Relaxed surfaces of Cs2CdGeTe4 (I-42m)

Miller indices refer to the conventional cell with roughly a = 9.0 Å, c = 7.4 Å. A slab's termination, or an adsorbate's site, needn't be the most stable one. Unless it was free, the lattice is the bulk crystal's, which may come from another functional.

A (110) slab (2 Cd, 4 Cs, 2 Ge and 8 Te atoms), relaxed in r2SCAN+rVV10:
16
Lattice="7.3823 0 0 3.6912 6.399 0 0 0 29.178" pbc="T T F"
Cs 3.815 3.344 8.428
Te 8.997 6.358 9.366
Te 2.014 2.002 11.355
Te 5.728 4.355 11.411
Ge 7.363 6.381 11.407
Cd 11.053 6.385 11.407
Te 9.029 6.384 13.428
Cs 3.676 3.184 14.566
Cs 7.367 3.184 14.612
Te 5.337 6.384 15.75
Te 5.706 2.002 17.823
Te 9.419 4.355 17.767
Cd 7.362 6.385 17.771
Ge 11.054 6.381 17.771
Te 5.306 6.358 19.812
Cs 7.506 3.344 20.75

A (110) slab (2 Cd, 4 Cs, 2 Ge and 8 Te atoms), relaxed in r2SCAN+rVV10 with the first 4 atoms held:
16
Lattice="7.3823 0 0 3.6912 6.399 0 0 0 28.0071" pbc="T T F"
Te 5.349 0 13.418
Cs 3.691 3.199 14.589
Cs 7.382 3.199 14.589
Te 1.657 0 15.76
Cs 7.432 2.973 8.498
Cs 3.741 3.426 8.498
Te 5.34 0 9.103
Ge 3.686 0 11.346
Te 1.964 2.07 11.36
Te 5.655 4.329 11.36
Cd 7.351 0 11.483
Ge 7.292 0 17.719
Te 5.668 2.03 17.782
Te 9.359 4.369 17.782
Cd 3.651 0 17.964
Te 1.5 0 19.744

A (100) slab (3 Cd, 6 Cs, 3 Ge and 12 Te atoms), relaxed in r2SCAN+rVV10:
24
Lattice="7.3823 0 0 0 9.0495 0 0 0 28.2984" pbc="T T F"
Te 2.057 1.391 8.214
Te 5.325 7.658 8.214
Cs 0 4.525 9.518
Cd 0 0 9.613
Ge 3.691 0 9.675
Cs 3.691 4.525 9.76
Te 5.367 1.456 11.094
Te 2.016 7.593 11.094
Te 1.647 3.105 12.696
Te 5.735 5.945 12.696
Cs 0 0 14.149
Cs 3.691 0 14.149
Ge 0 4.525 14.149
Cd 3.691 4.525 14.149
Te 5.735 3.105 15.603
Te 1.647 5.945 15.603
Te 2.016 1.456 17.205
Te 5.367 7.593 17.205
Cs 3.691 4.525 18.539
Ge 3.691 0 18.623
Cd 0 0 18.685
Cs 0 4.525 18.78
Te 5.325 1.391 20.084
Te 2.057 7.658 20.084

A (211) slab (3 Cd, 6 Cs, 3 Ge and 12 Te atoms), relaxed in r2SCAN+rVV10 with the first 8 atoms held:
24
Lattice="7.3873 0 0 1.8543 11.5306 0 0 0 25.252" pbc="T T F"
Cd 3.699 5.32 11.739
Cs 4.626 11.085 11.739
Te 8.313 5.942 12.154
Te 4.715 2.728 12.449
Te 8.413 10.3 12.622
Te 4.44 7.628 13.279
Cs 0.927 2.214 13.513
Ge 1.854 7.979 13.513
Cs 1.331 5.524 7.939
Te 4.575 0.761 8.603
Cd 9.055 11.287 8.922
Te 2.803 8.878 8.976
Te 4.86 5.042 9.136
Te 0.776 2.309 9.791
Cs 6.468 8.405 9.78
Ge 5.595 2.693 9.971
Cs 6.387 4.918 15.203
Cd 7.481 10.61 15.247
Te 4.635 11.273 15.675
Te 8.422 8.021 16.027
Ge 3.94 1.854 16.413
Te 2.855 4.063 16.45
Te 6.357 1.378 16.859
Cs 4.577 7.852 17.168

A (201) slab (6 Cd, 12 Cs, 6 Ge and 24 Te atoms), relaxed in r2SCAN+rVV10 with the first 16 atoms held:
48
Lattice="9.0495 0 0 0 17.3173 0 0 0 26.7381" pbc="T T F"
Te 7.615 12.007 12.048
Te 5.959 3.028 12.244
Cs 0 5.512 12.405
Cd 4.525 5.512 12.405
Ge 0 14.17 12.405
Cs 4.525 14.17 12.405
Te 5.959 7.995 12.565
Te 7.615 16.333 12.761
Te 3.09 0.202 13.977
Te 1.434 8.54 14.173
Cs 0 2.365 14.334
Ge 4.525 2.365 14.334
Cd 0 11.023 14.334
Cs 4.525 11.023 14.334
Te 1.434 13.507 14.494
Te 3.09 4.527 14.69
Te 7.567 0.896 8.2
Cs 8.671 12.411 8.155
Cs 4.488 3.651 8.336
Te 5.812 9.292 8.372
Te 5.578 14.378 8.557
Te 7.86 5.262 8.707
Ge 8.603 2.975 9.139
Cd 4.923 11.875 9.126
Te 3.04 6.512 10.164
Te 1.494 14.744 10.347
Cs 4.493 0.019 10.374
Cs 8.986 8.769 10.399
Cd 9.027 17.113 10.432
Ge 4.481 8.65 10.509
Te 1.452 2.361 10.688
Te 3.008 10.781 10.91
Te 7.533 5.754 15.828
Te 5.977 14.174 16.05
Ge 9.006 7.885 16.229
Cs 4.461 7.765 16.339
Cd 4.502 16.739 16.307
Te 6.018 1.791 16.392
Cs 9.018 16.516 16.364
Te 7.564 10.023 16.574
Cd 0.398 4.66 17.612
Ge 4.078 13.56 17.599
Te 3.335 11.273 18.031
Te 1.053 2.157 18.181
Te 1.287 7.243 18.366
Cs 9.013 12.884 18.402
Te 3.042 15.639 18.538
Cs 4.146 4.123 18.583
